Relaxed structures: amorphous Mo50Al29Ni21

A learned potential made each cell by melting and quenching, and DFT then relaxed it at 0 K.

A cell of the glass, with its volume free (Al28Mo49Ni21), relaxed in r2SCAN:
98
Lattice="11.216 0 0 0 11.216 0 0 0 11.216" pbc="T T T"
Mo 4.17 8.848 0.022
Mo 3.478 3.168 0.42
Mo 10.502 6.457 0.557
Mo 6.164 4.288 0.655
Mo 3.402 5.75 0.749
Al 8.955 4.191 0.763
Ni 6.637 8.79 0.762
Mo 0.597 4.275 0.877
Al 5.392 1.545 1.037
Al 1.126 1.712 1.02
Mo 1.842 10.204 1.033
Mo 10.13 11.108 1.029
Ni 7.911 6.549 1.092
Ni 9.015 8.781 1.352
Mo 7.332 11.182 1.944
Mo 5.409 6.868 2.057
Mo 4.743 10.206 2.18
Mo 9.775 2.117 2.342
Al 2.939 7.97 2.264
Mo 0.266 8.742 2.33
Mo 7.355 2.641 2.476
Ni 2.548 3.964 2.658
Al 1.074 6.037 2.74
Mo 3.07 1.172 2.758
Ni 10.039 4.873 2.791
Mo 0.436 0.187 3.04
Al 4.863 4.179 3.012
Al 7.467 5.238 2.96
Mo 7.208 8.03 3.256
Mo 9.759 7.284 3.493
Al 9.146 10.071 3.513
Mo 0.653 2.908 3.639
Ni 3.529 6.162 3.649
Al 5.655 1.195 3.805
Al 2.505 9.937 3.779
Ni 4.374 8.433 4.296
Ni 6.526 10.129 4.261
Ni 8.115 0.916 4.518
Mo 9.271 3.428 4.749
Mo 6.67 3.476 4.94
Ni 11.037 5.35 4.925
Mo 1.549 7.459 4.942
Al 2.288 4.731 4.958
Mo 5.795 6.134 4.986
Mo 0.111 9.612 5.012
Ni 1.705 0.523 5.287
Al 10.558 1.104 5.326
Al 3.245 2.327 5.274
Mo 8.481 5.947 5.26
Mo 4.261 11.024 5.396
Ni 7.761 8.439 5.736
Ni 0.556 3.218 6.038
Mo 10.438 7.574 6.306
Al 9.113 10.347 6.294
Mo 3.573 6.651 6.506
Al 5.471 8.69 6.497
Mo 2.781 9.429 6.508
Ni 6.771 10.907 6.488
Mo 5.523 1.735 6.686
Al 4.738 4.241 6.739
Al 8.365 1.804 6.787
Al 1.064 5.567 6.974
Mo 7.447 4.375 7.154
Mo 9.912 4.688 7.262
Ni 2.562 3.677 7.415
Mo 0.351 10.592 7.458
Al 8.33 7.029 7.696
Mo 2.531 0.91 7.814
Al 1.251 7.892 7.901
Mo 11.091 2.049 8.035
Mo 5.868 6.316 8.106
Al 7.591 9.573 8.141
Mo 4.552 10.568 8.448
Ni 9.848 9.023 8.531
Ni 9.271 0.266 8.73
Al 6.87 0.885 8.872
Mo 3.767 7.79 8.889
Mo 4.359 2.104 9.032
Ni 8.724 2.712 8.976
Al 10.498 6.728 9.078
Mo 6.351 3.621 9.425
Mo 4.028 4.852 9.419
Mo 2.168 9.725 9.445
Mo 1.63 5.442 9.547
Ni 6.07 8.751 9.53
Mo 8.13 5.315 9.707
Mo 1.614 2.824 9.777
Al 10.502 4.215 9.795
Mo 0.526 0.26 9.982
Al 8.317 7.82 10.31
Mo 5.852 6.573 10.679
Al 8.111 10.349 10.668
Al 10.806 9.044 10.781
Ni 5.751 10.916 10.79
Mo 3.258 0.574 10.883
Ni 10.385 2.184 10.899
Al 7.995 1.796 11.183
Mo 1.621 7.461 11.173

A cell of the glass, with its volume free (Al30Mo51Ni21), relaxed in r2SCAN:
102
Lattice="11.3864 0 0 0 11.3864 0 0 0 11.3864" pbc="T T T"
Al 10.754 2.357 0.071
Ni 0.111 4.72 0.171
Mo 8.19 1.791 0.308
Ni 9.71 6.538 0.409
Ni 5.854 1.29 0.529
Mo 6.757 5.988 0.645
Mo 4.372 3.639 0.731
Mo 3.357 1.128 0.942
Al 9.036 4.381 0.895
Mo 0.766 7.199 1.065
Ni 9.802 9.19 1.053
Mo 0.8 0.399 1.179
Mo 5.149 8.67 1.183
Al 7.474 10.371 1.222
Ni 1.633 2.957 1.596
Ni 7.768 8.042 1.617
Al 3.764 6.413 1.736
Al 2.62 9.694 1.688
Al 6.764 3.522 1.952
Mo 9.782 0.48 2.104
Ni 1.921 5.109 2.413
Mo 4.88 11.026 2.377
Ni 10.767 5.143 2.637
Al 9.821 7.345 2.621
Ni 8.896 2.827 2.729
Mo 0.18 9.527 2.767
Al 7.263 0.976 2.853
Al 6.189 7.008 2.992
Al 11.333 2.536 3.166
Mo 2.192 0.797 3.326
Mo 5.031 4.743 3.363
Al 4.845 2.053 3.626
Mo 8.084 5.428 3.564
Mo 9.092 9.899 3.57
Mo 1.371 7.397 3.652
Mo 6.466 9.529 3.657
Mo 4.114 8.355 3.827
Al 2.662 3.361 3.997
Ni 2.222 9.861 4.207
Mo 0.058 0.071 4.552
Al 0.756 4.926 4.694
Mo 3.225 5.905 4.738
Mo 9.193 1.259 4.776
Mo 9.731 3.999 4.779
Ni 6.311 0.513 4.91
Mo 8.052 7.867 4.922
Mo 7.136 3.128 4.981
Mo 10.383 6.827 5.091
Al 4.097 10.955 5.073
Mo 5.781 6.827 5.552
Al 0.59 8.931 5.605
Ni 3.149 1.698 5.721
Mo 0.455 2.359 5.918
Al 4.803 4.048 5.975
Al 7.773 10.411 5.996
Ni 5.595 9.388 6.102
Ni 9.873 9.54 6.162
Mo 3.146 8.476 6.284
Al 8.146 5.506 6.49
Al 5.311 1.671 6.816
Mo 2.229 4.167 6.839
Mo 1.285 6.706 6.933
Mo 1.637 11.066 6.886
Al 9.229 2.876 7.03
Al 10.31 0.389 7.114
Ni 7.616 1.096 7.102
Mo 10.897 4.884 7.147
Al 3.933 6.074 7.26
Mo 9.825 7.32 7.601
Mo 7.454 8.059 7.689
Mo 3.931 10.966 7.847
Mo 6.846 3.608 7.995
Ni 6.104 5.903 7.954
Al 2.67 1.906 8.065
Al 11.306 9.326 8.251
Al 6.332 10.413 8.283
Mo 4.801 8.26 8.425
Mo 0.094 2.414 8.528
Mo 8.829 10.174 8.587
Mo 4.374 3.89 8.899
Mo 2.351 9.036 8.882
Ni 1.163 4.66 9.141
Ni 2.711 6.442 9.086
Ni 0.01 0.064 9.319
Al 6.249 1.408 9.329
Mo 8.969 1.649 9.298
Mo 9.811 4.315 9.566
Mo 7.979 6.036 9.712
Mo 0.312 6.938 9.832
Ni 4.073 1.663 10.01
Al 2.262 0.049 10.053
Mo 9.49 8.293 10.131
Mo 4.929 6.056 10.356
Al 6.748 8.476 10.383
Ni 7.305 11.053 10.416
Mo 1.844 2.701 10.582
Mo 6.696 3.704 10.631
Mo 4.779 10.504 10.774
Mo 3.13 7.951 11.025
Al 9.773 11.039 10.962
Mo 0.665 9.372 11.1
Al 2.401 5.241 11.203

A cell of the glass, with its volume free (Al28Mo49Ni21), relaxed in r2SCAN:
98
Lattice="11.2292 0 0 0 11.2292 0 0 0 11.2292" pbc="T T T"
Ni 5.896 3.872 0.311
Mo 6.168 10.706 0.313
Mo 3.628 4.925 0.444
Mo 10.366 4.476 0.598
Al 10.771 10.778 0.595
Mo 11.181 7.793 0.737
Al 3.63 10.148 0.731
Ni 5.558 6.36 0.825
Al 8.457 9.395 0.773
Mo 4.015 1.912 1.044
Mo 8.205 6.926 1.268
Mo 2.891 7.583 1.43
Mo 6.775 1.887 1.723
Al 9.383 1.896 1.701
Mo 0.779 1.914 1.774
Mo 1.287 5.47 1.817
Mo 5.879 8.731 1.898
Mo 8.052 4.344 2.099
Mo 1.424 10.136 2.314
Al 5.125 3.89 2.582
Mo 2.498 3.452 2.75
Al 10.154 6.275 2.748
Al 5.03 11.216 2.657
Mo 10.199 9.066 2.759
Mo 7.845 11.011 2.851
Al 6.347 6.206 3.036
Ni 1.112 7.632 3.214
Mo 10.632 3.779 3.402
Mo 10.743 0.371 3.547
Mo 3.742 6.138 3.494
Mo 2.568 0.688 3.611
Al 3.634 9.095 3.603
Mo 8.154 7.982 3.656
Mo 8.43 2.572 4.143
Mo 6.013 1.76 4.298
Mo 6.278 9.691 4.453
Mo 1.53 4.959 4.824
Mo 8.38 5.353 4.836
Mo 0.76 2.257 4.921
Mo 3.641 3.011 4.994
Mo 6.027 4.372 5.018
Al 0.078 9.215 5.04
Ni 8.964 10.049 5.056
Mo 10.798 6.509 5.218
Ni 4.348 0.073 5.264
Mo 2.154 7.499 5.366
Al 6.308 6.998 5.514
Al 9.638 1.123 5.892
Ni 4.509 8.505 5.896
Mo 7.119 0.341 6.144
Al 2.493 9.916 6.06
Mo 3.853 5.87 6.241
Mo 10.416 4.139 6.403
Al 8.93 7.753 6.387
Ni 0.377 11.067 6.444
Al 2.432 1.091 6.659
Mo 7.582 2.874 6.665
Ni 7.021 8.978 6.793
Al 4.982 1.97 6.968
Mo 2.335 3.611 7.136
Al 1.189 6.064 7.328
Al 9.333 10.201 7.386
Al 4.856 10.309 7.442
Ni 5.181 4.248 7.494
Mo 7.62 5.413 7.475
Mo 0.445 8.684 7.692
Mo 11.162 2.097 7.75
Ni 10.154 6.351 7.854
Al 5.517 7.499 8.067
Mo 2.865 8.033 8.069
Ni 2.397 10.604 8.44
Ni 6.19 0.803 8.544
Mo 8.782 1.357 8.615
Ni 8.027 7.607 8.718
Mo 9.243 3.954 8.892
Mo 3.279 5.312 8.878
Ni 2.002 1.849 9.068
Al 6.636 3.299 9.104
Mo 0.53 4.282 9.104
Al 7.298 10.015 9.1
Mo 0.018 11.06 9.125
Ni 5.635 5.587 9.589
Ni 4.239 3.102 9.708
Mo 9.98 8.92 9.718
Ni 4.756 9.511 9.682
Al 3.998 0.631 9.793
Al 9.833 6.361 10.115
Mo 1.375 6.464 10.224
Al 4.001 7.386 10.375
Al 10.688 2.077 10.525
Mo 1.653 9.102 10.509
Al 6.606 7.957 10.601
Ni 6.064 1.686 10.662
Al 7.665 5.164 10.703
Ni 8.603 0.315 10.942
Ni 8.243 2.807 10.992
Ni 1.769 0.438 11.115
Mo 1.834 3.315 11.072

A cell of the glass, with its volume free (Al30Mo51Ni21), relaxed in r2SCAN:
102
Lattice="11.396 0 0 0 11.396 0 0 0 11.396" pbc="T T T"
Al 9.358 10.927 0.135
Al 1.632 1.017 0.16
Mo 6.036 3.038 0.166
Al 7.924 6.751 0.228
Mo 6.467 0.182 0.374
Al 2.743 3.591 0.399
Ni 2.499 8.216 0.414
Ni 7.178 9.257 0.533
Mo 10.501 1.96 0.625
Mo 8.474 4.155 0.621
Mo 0.548 9.969 0.888
Al 4.882 8.147 0.999
Mo 3.541 10.665 1.159
Mo 0.076 4.453 1.251
Mo 9.737 8.536 1.295
Mo 8.132 1.54 1.607
Mo 6.075 5.675 1.753
Mo 3.228 6.143 1.934
Al 0.675 7.177 1.882
Ni 4.473 3.658 2.052
Al 2.942 1.836 2.306
Mo 9.526 6.157 2.414
Ni 1.268 0.185 2.634
Al 5.531 1.456 2.594
Mo 7.233 7.886 2.634
Al 7.991 10.412 2.622
Al 10.327 0.025 2.847
Al 0.327 2.37 2.811
Ni 6.86 3.49 2.79
Mo 5.383 10.086 2.813
Al 9.35 3.504 3.001
Mo 2.689 8.905 2.954
Mo 2.184 4.224 3.181
Ni 0.286 9.487 3.528
Mo 4.943 7.511 3.86
Al 7.454 5.564 4.019
Al 9.434 8.57 3.954
Mo 3.429 11.383 3.963
Mo 8.177 1.308 4.16
Mo 4.765 5.065 4.195
Mo 11.312 4.712 4.276
Ni 11.35 7.259 4.284
Al 2.272 6.589 4.408
Mo 4.036 2.59 4.736
Al 5.874 0.368 5.031
Mo 1.626 2.236 4.959
Mo 7.046 9.237 5.072
Ni 9.366 10.685 5.057
Mo 10.401 1.838 5.249
Ni 0.702 11.233 5.2
Mo 6.517 3.127 5.366
Mo 2.142 8.949 5.632
Mo 4.558 9.508 5.567
Mo 8.898 3.875 5.686
Ni 2.46 4.677 5.792
Al 9.522 6.625 5.89
Al 10.999 9.049 6.137
Al 2.868 0.324 6.418
Mo 6.87 5.876 6.528
Ni 0.626 6.346 6.453
Al 3.981 7.027 6.586
Mo 7.833 1.099 6.844
Al 0.277 3.932 6.832
Al 4.62 4.289 6.845
Mo 8.496 9.152 7.154
Ni 10.21 11.33 7.168
Mo 5.053 1.7 7.26
Ni 2.657 2.795 7.348
Al 0.679 1.419 7.382
Ni 1.165 10.505 7.57
Al 6.182 10.482 7.561
Ni 9.435 5.032 7.779
Ni 5.856 8.143 7.771
Mo 9.61 2.405 7.947
Ni 10.298 7.56 8.057
Mo 1.494 7.956 8.114
Mo 3.65 9.869 8.083
Mo 7.023 3.707 8.177
Al 2.571 5.275 8.288
Al 5.368 5.944 8.687
Mo 7.982 6.735 8.671
Al 0.022 5.74 8.841
Al 10.779 9.777 8.883
Mo 8.338 11.031 9.009
Al 2.972 1.029 9.114
Mo 5.897 1.078 9.419
Mo 4.361 3.506 9.505
Mo 3.617 7.793 9.519
Mo 1.085 3.098 9.647
Mo 11.137 0.845 9.744
Mo 10.127 3.881 10.128
Mo 8.782 8.645 10.086
Mo 1.914 10.102 10.085
Al 8.26 1.979 10.313
Ni 6.13 7.632 10.309
Mo 5.028 10.054 10.28
Ni 6.764 5.067 10.38
Mo 0.332 7.95 10.482
Mo 1.628 5.747 10.89
Mo 4.336 5.7 11.091
Ni 10.163 6.236 11.146
Ni 4.027 1.456 11.387

A cell of the glass, with its volume free (Al28Mo49Ni21), relaxed in r2SCAN:
98
Lattice="11.2189 0 0 0 11.2189 0 0 0 11.2189" pbc="T T T"
Mo 2.648 4.096 0.085
Mo 10.769 7.535 0.12
Mo 3.53 9.922 0.106
Al 5.158 3.375 0.286
Mo 7.411 2.029 0.537
Mo 6.842 8.683 0.579
Mo 10.065 1.067 0.687
Mo 4.992 6.029 0.949
Mo 0.356 5.196 1.113
Al 5.801 10.865 1.259
Mo 1.758 8.871 1.53
Mo 1.335 0.205 1.827
Ni 10.674 9.902 1.788
Al 3.268 2.04 1.891
Mo 7.035 4.35 1.906
Ni 8.847 8.39 1.908
Al 9.194 6.096 1.961
Mo 4.577 8.292 2.012
Mo 8.279 0.007 2.139
Al 0.679 2.684 2.166
Mo 9.381 3.233 2.267
Mo 2.515 6.171 2.266
Mo 5.798 1.931 2.509
Ni 4.396 4.124 2.482
Ni 6.937 6.773 2.6
Mo 3.564 10.797 2.841
Mo 0.12 7.584 2.951
Al 6.957 9.017 3.324
Mo 10.289 0.831 3.686
Al 2.439 3.879 3.653
Mo 11.131 4.993 3.694
Al 2.633 8.302 3.91
Al 9.58 9.459 3.904
Mo 7.751 2.128 4.011
Mo 4.637 6.271 3.957
Ni 1.856 1.545 4.082
Mo 8.276 4.809 4.141
Mo 0.894 10.223 4.218
Al 5.704 11.136 4.347
Ni 4.213 1.98 4.414
Ni 9.09 7.16 4.441
Al 5.818 3.908 4.624
Ni 8.03 10.949 4.944
Mo 1.86 6.056 5.136
Mo 4.954 8.693 5.083
Ni 9.942 3.104 5.208
Ni 3.072 10.875 5.265
Ni 3.66 4.168 5.622
Mo 6.782 6.412 5.55
Mo 0.189 8.031 5.67
Mo 1.016 3.656 5.858
Al 0.396 1.132 6.045
Al 7.651 8.858 5.955
Al 9.892 5.513 6.114
Al 6.133 1.672 6.161
Mo 2.711 8.422 6.539
Mo 10.117 10.138 6.457
Al 8.912 1.377 6.564
Mo 3.003 1.838 6.673
Al 4.375 6.202 6.681
Mo 7.79 3.805 6.907
Ni 6.396 10.645 6.863
Ni 9.192 7.59 7.049
Al 4.14 10.668 7.331
Ni 0.617 5.953 7.376
Mo 5.272 3.739 7.509
Mo 1.335 10.319 7.545
Al 5.513 8.407 7.622
Al 2.59 4.445 7.809
Mo 10.505 3.571 7.989
Mo 6.907 6.037 8.073
Al 8.159 10.762 8.376
Mo 1.337 2.113 8.505
Ni 2.904 6.709 8.47
Mo 10.638 0.496 8.75
Al 0.895 7.906 8.833
Ni 10.105 9.089 8.796
Mo 6.226 1.502 8.852
Al 9.708 6.318 9.002
Ni 3.176 9.036 9.033
Ni 3.041 0.248 9.263
Mo 7.754 8.3 9.305
Mo 8.845 2.089 9.415
Al 3.82 2.52 9.369
Mo 4.502 5.204 9.624
Mo 5.582 10.298 9.587
Al 7.012 3.951 9.709
Mo 0.87 5.314 9.807
Al 5.031 7.759 10.108
Mo 0.883 10.087 10.479
Al 0.109 2.907 10.651
Ni 7.615 11.118 10.665
Ni 1.974 1.481 11.049
Mo 9.319 4.474 10.984
Mo 7.406 6.326 10.959
Mo 2.545 7.121 11.037
Al 9.426 9.8 11.005
Ni 4.546 1.106 11.159

A cell of the glass, with its volume free (Al30Mo51Ni21), relaxed in r2SCAN:
102
Lattice="11.3776 0 0 0 11.3776 0 0 0 11.3776" pbc="T T T"
Al 0.687 3.405 0.355
Al 8.531 6.398 0.421
Mo 3.193 1.285 0.459
Ni 0.897 10.217 0.597
Ni 6.124 6.95 0.807
Mo 3.47 4 0.925
Ni 8.451 11.191 0.946
Mo 6.604 4.308 1.022
Ni 10.814 5.615 0.993
Al 5.799 0.013 1.06
Mo 3.493 7.015 1.287
Ni 10.13 9.67 1.567
Al 3.079 9.764 1.57
Al 10.815 0.644 1.755
Al 7.39 9.176 1.798
Mo 0.924 7.695 1.953
Mo 8.228 2.093 2.073
Mo 5.422 2.374 2.178
Ni 10.682 3.173 2.202
Mo 1.825 5.066 2.329
Al 1.706 2.246 2.454
Mo 8.72 4.708 2.474
Ni 1.611 11.306 2.552
Mo 9.591 7.622 2.73
Mo 4.78 5.441 2.805
Al 7.095 6.675 2.852
Mo 5.062 8.611 3.029
Ni 6.595 11.075 3.147
Mo 3.937 0.452 3.225
Al 10.977 5.383 3.373
Al 8.872 10.976 3.582
Mo 11.276 10.034 3.747
Ni 10.428 1.429 3.996
Al 3.079 7.091 3.987
Al 3.608 3.139 4.148
Mo 6.52 4.161 4.111
Ni 0.705 3.272 4.324
Al 6.982 1.608 4.363
Mo 2.649 9.716 4.416
Mo 7.314 8.759 4.5
Al 0.027 7.57 4.627
Mo 9.305 3.551 4.654
Ni 2.065 5.108 4.813
Al 1.259 0.907 4.851
Mo 8.845 6.187 4.925
Al 5.322 10.528 5.066
Mo 6.014 6.637 5.235
Mo 9.487 9.167 5.647
Ni 11.3 5.212 5.655
Ni 7.515 11.101 5.692
Mo 4.124 5.12 5.984
Ni 10.248 0.198 6.067
Mo 4.334 8.256 6.236
Al 0.672 9.892 6.195
Mo 5.211 2.193 6.269
Al 1.87 7.126 6.333
Mo 3.262 0.09 6.356
Al 11.145 2.568 6.444
Mo 8.395 2.06 6.596
Mo 2.41 2.964 6.747
Mo 7.033 4.325 6.776
Ni 10.6 7.15 6.938
Al 9.701 4.609 7.231
Mo 6.889 8.823 7.238
Mo 8.146 6.656 7.423
Mo 1.058 5.058 7.835
Mo 2.591 9.368 7.772
Mo 5.375 10.896 7.756
Al 8.371 10.897 7.788
Mo 1.138 0.799 7.931
Al 5.626 6.396 7.898
Ni 10.662 10.137 8.004
Mo 4.646 3.939 8.221
Mo 6.641 1.815 8.535
Mo 3.089 6.492 8.501
Mo 9.99 1.257 8.652
Al 3.719 1.443 8.685
Al 0.626 7.661 8.735
Al 9.283 8.519 8.885
Ni 8.692 3.372 8.972
Mo 4.738 8.691 8.985
Mo 11.255 3.356 9.224
Mo 10.06 5.961 9.522
Ni 0.882 9.938 9.636
Mo 2.536 3.507 9.785
Mo 6.923 4.767 9.759
Al 7.02 7.521 9.846
Mo 7.153 10.423 10.1
Al 3.134 10.619 10.151
Ni 5.141 0.425 10.267
Mo 1.041 0.935 10.497
Mo 4.56 5.741 10.511
Al 5.124 2.854 10.64
Al 10.064 10.658 10.568
Mo 1.492 5.79 10.747
Mo 2.443 8.179 10.69
Mo 7.503 1.815 11.001
Ni 10.059 1.757 11.243
Mo 11.014 7.98 11.206
Al 9.284 3.959 11.297
Ni 8.605 8.706 11.252
Mo 5.179 9.02 11.366
